Relaxed structures from a DFT study of N2O adsorbed on fluorinated β-Ga2O3(010), with 2.9 terminal F and 8.7 bridging F per nm²

They can include metastable forms and reference structures, such as a clean host or a free molecule. Learned potentials proposed many of the starting structures, and made any amorphous part.

A slab (F32Ga48N2O57), relaxed in r2SCAN+rVV10 with the first 48 atoms held:
139
Lattice="11.595 0 0 -2.9132 11.8541 0 0 0 27" pbc="T T F"
F 0.421 1.846 5.002
F 6.207 1.847 5.006
F 2.45 10.017 5.001
F 8.243 10.016 5
F 1.438 5.93 5.186
F 7.235 5.929 5.186
F 4.337 5.929 5.371
F 10.134 5.93 5.371
Ga 0.072 5.023 6.224
Ga 5.868 5.022 6.224
Ga 2.802 6.839 6.224
Ga 8.6 6.838 6.224
F 1.545 0.019 6.572
F 7.342 0.02 6.572
Ga 1.179 1.976 6.566
Ga 6.975 1.976 6.567
O 1.456 3.825 6.609
F 4.438 3.794 6.647
O 7.253 3.825 6.608
F 10.237 3.793 6.646
O 1.418 8.035 6.608
O 7.216 8.034 6.609
F -1.565 8.067 6.646
F 4.232 8.066 6.645
Ga 1.692 9.885 6.566
Ga 7.489 9.884 6.566
F 1.327 11.842 6.574
F 7.125 11.844 6.573
O 0.003 5.939 7.832
O 2.871 5.923 7.832
O 5.801 5.938 7.832
O 8.669 5.922 7.832
O 2.711 2.022 7.922
O 8.508 2.022 7.923
Ga 2.882 4.02 7.894
Ga 8.68 4.019 7.893
Ga -0.009 7.841 7.893
Ga 5.79 7.84 7.894
O 0.161 9.838 7.921
O 5.959 9.839 7.92
Ga 4.268 1.071 8.055
Ga 10.066 1.071 8.054
O 0.104 1.823 8.086
O 5.9 1.823 8.087
O 2.77 10.037 8.085
O 8.567 10.038 8.085
Ga -1.396 10.79 8.053
Ga 4.402 10.79 8.053
Ga -0.033 4.849 9.321
Ga 5.765 4.846 9.319
Ga 2.906 7.015 9.317
Ga 8.709 7.01 9.322
O 4.159 3.968 9.373
O 9.957 3.968 9.373
O -1.283 7.894 9.374
O 4.513 7.892 9.373
O 1.54 3.848 9.471
O 7.334 3.843 9.472
O 1.337 8.02 9.47
O 7.134 8.008 9.467
O 4.266 0.074 9.606
O 10.064 0.059 9.587
Ga 1.343 1.858 9.564
Ga 7.133 1.854 9.566
Ga 1.529 10.014 9.564
Ga 7.329 10.002 9.558
O -1.393 11.802 9.584
O 4.41 11.799 9.585
Ga 2.989 4.077 10.888
Ga 8.785 4.069 10.89
O 0.062 5.878 10.857
O 5.864 5.865 10.862
O 2.81 5.991 10.857
O 8.606 5.982 10.86
Ga -0.108 7.796 10.893
Ga 5.689 7.778 10.887
O 2.792 2.084 10.996
O 8.59 2.082 10.982
O 0.083 9.79 10.985
O 5.882 9.77 10.979
Ga 10.163 1.081 11.129
O 0.172 1.964 11.082
O 5.969 1.952 11.093
O 2.693 9.921 11.086
O 8.502 9.891 11.074
Ga -1.493 10.781 11.124
Ga 4.311 10.775 11.125
Ga 4.361 1.073 11.175
O 4.22 4.113 12.373
O 10.021 4.113 12.371
Ga 0.053 4.873 12.39
Ga 5.857 4.853 12.393
Ga 2.808 7.023 12.377
Ga 8.613 6.99 12.394
O -1.354 7.745 12.364
O 4.454 7.739 12.361
O 1.607 3.92 12.522
O 7.414 3.904 12.534
O 7.056 7.939 12.524
O 1.246 7.956 12.513
O 1.457 0.011 12.616
Ga 1.45 1.914 12.565
Ga 7.249 1.897 12.564
Ga 7.226 9.939 12.55
Ga 1.428 9.972 12.581
O 7.22 11.841 12.614
O 4.37 11.851 12.616
O 4.331 0.026 12.707
F -0.111 2.143 13.812
F 5.719 2.13 13.832
O 8.678 2.1 13.842
O -0.005 9.744 13.84
F 2.995 9.673 13.769
O 5.815 9.732 13.847
F 8.776 9.704 13.804
O 2.853 2.136 13.87
Ga 3.106 3.986 13.866
Ga 8.938 3.951 13.882
F 0.077 5.941 13.882
F 2.753 5.944 13.855
F 5.891 5.929 13.881
F 8.584 5.915 13.878
Ga -0.274 7.901 13.878
Ga 5.531 7.886 13.879
Ga 10.063 0.901 14.223
Ga -1.399 10.934 14.214
Ga 4.437 10.92 14.219
Ga 4.243 0.955 14.343
F 2.996 11.767 15.089
F 8.668 11.847 15.075
F -0.096 11.828 15.27
F 5.824 11.841 15.265
F 3.822 4.237 15.447
F 9.61 4.089 15.486
F -1.015 7.764 15.453
F 4.799 7.752 15.457
N 4.54 1.743 16.323
N 5.127 2.531 16.875
O 5.711 3.327 17.481

A slab (F32Ga48N2O57), relaxed in r2SCAN+rVV10 with the first 48 atoms held:
139
Lattice="11.595 0 0 -2.9132 11.8541 0 0 0 27" pbc="T T F"
F 0.421 1.846 5.002
F 6.207 1.847 5.006
F 2.45 10.017 5.001
F 8.243 10.016 5
F 1.438 5.93 5.186
F 7.235 5.929 5.186
F 4.337 5.929 5.371
F 10.134 5.93 5.371
Ga 0.072 5.023 6.224
Ga 5.868 5.022 6.224
Ga 2.802 6.839 6.224
Ga 8.6 6.838 6.224
F 1.545 0.019 6.572
F 7.342 0.02 6.572
Ga 1.179 1.976 6.566
Ga 6.975 1.976 6.567
O 1.456 3.825 6.609
F 4.438 3.794 6.647
O 7.253 3.825 6.608
F 10.237 3.793 6.646
O 1.418 8.035 6.608
O 7.216 8.034 6.609
F -1.565 8.067 6.646
F 4.232 8.066 6.645
Ga 1.692 9.885 6.566
Ga 7.489 9.884 6.566
F 1.327 11.842 6.574
F 7.125 11.844 6.573
O 0.003 5.939 7.832
O 2.871 5.923 7.832
O 5.801 5.938 7.832
O 8.669 5.922 7.832
O 2.711 2.022 7.922
O 8.508 2.022 7.923
Ga 2.882 4.02 7.894
Ga 8.68 4.019 7.893
Ga -0.009 7.841 7.893
Ga 5.79 7.84 7.894
O 0.161 9.838 7.921
O 5.959 9.839 7.92
Ga 4.268 1.071 8.055
Ga 10.066 1.071 8.054
O 0.104 1.823 8.086
O 5.9 1.823 8.087
O 2.77 10.037 8.085
O 8.567 10.038 8.085
Ga -1.396 10.79 8.053
Ga 4.402 10.79 8.053
Ga -0.033 4.848 9.319
Ga 5.762 4.854 9.33
Ga 2.906 7.01 9.324
Ga 8.706 7.01 9.323
O 4.155 3.975 9.379
O 9.956 3.969 9.371
O -1.287 7.895 9.371
O 4.514 7.886 9.376
O 1.539 3.848 9.469
O 7.336 3.85 9.47
O 1.335 8.015 9.47
O 7.133 8.01 9.473
O 4.267 0.06 9.588
O 10.061 0.06 9.588
Ga 1.345 1.86 9.559
Ga 7.14 1.858 9.56
Ga 1.533 10.003 9.561
Ga 7.33 10.002 9.562
O -1.389 11.8 9.586
O 4.407 11.799 9.588
Ga 2.987 4.08 10.905
Ga 8.781 4.077 10.887
O 0.06 5.878 10.856
O 5.863 5.864 10.88
O 2.805 5.994 10.869
O 8.608 5.989 10.867
Ga -0.117 7.788 10.889
Ga 5.684 7.777 10.895
O 2.796 2.08 10.984
O 8.589 2.084 10.985
O 0.084 9.778 10.984
O 5.882 9.772 10.985
Ga 4.369 1.083 11.128
Ga 10.163 1.083 11.128
O 0.174 1.959 11.076
O 5.971 1.965 11.077
O 2.704 9.903 11.081
O 8.501 9.904 11.08
Ga -1.488 10.782 11.13
Ga 4.312 10.777 11.13
O 4.207 4.117 12.388
O 10.03 4.102 12.351
Ga 5.845 4.849 12.421
Ga 0.066 4.857 12.382
Ga 2.815 6.997 12.406
Ga 8.612 6.992 12.404
O 4.447 7.749 12.372
O -1.36 7.764 12.363
Ga 1.46 1.921 12.548
O 1.621 3.912 12.5
O 7.417 3.912 12.538
O 1.261 7.957 12.535
O 7.063 7.954 12.539
O 1.462 0.018 12.621
O 4.324 0.001 12.624
O 7.263 0.013 12.621
Ga 7.25 1.916 12.557
Ga 7.226 9.946 12.559
Ga 1.428 9.952 12.559
O 7.211 11.849 12.621
F -0.105 2.137 13.806
F 5.7 2.128 13.79
F 0.075 5.966 13.842
F 2.984 9.724 13.811
F 8.784 9.729 13.814
O 0.002 9.76 13.846
O 5.799 9.755 13.847
O 2.86 2.114 13.87
O 8.674 2.11 13.855
Ga 3.128 3.969 13.937
Ga 8.97 3.952 13.876
F 2.796 5.922 13.899
F 8.61 5.901 13.889
F 5.917 5.962 13.88
Ga -0.275 7.914 13.876
Ga 5.526 7.906 13.887
Ga 4.262 0.926 14.226
Ga 10.054 0.906 14.228
Ga -1.381 10.957 14.226
Ga 4.412 10.951 14.228
F 5.79 0.007 15.083
F 11.588 0.009 15.085
F 2.892 0.01 15.273
F 8.689 0.003 15.271
F 4.194 4.029 15.337
F 9.835 4.057 15.399
O 1.364 4.175 15.408
F -1.006 7.764 15.455
F 4.765 7.774 15.452
N 1.058 3.286 16.138
N 0.751 2.465 16.832
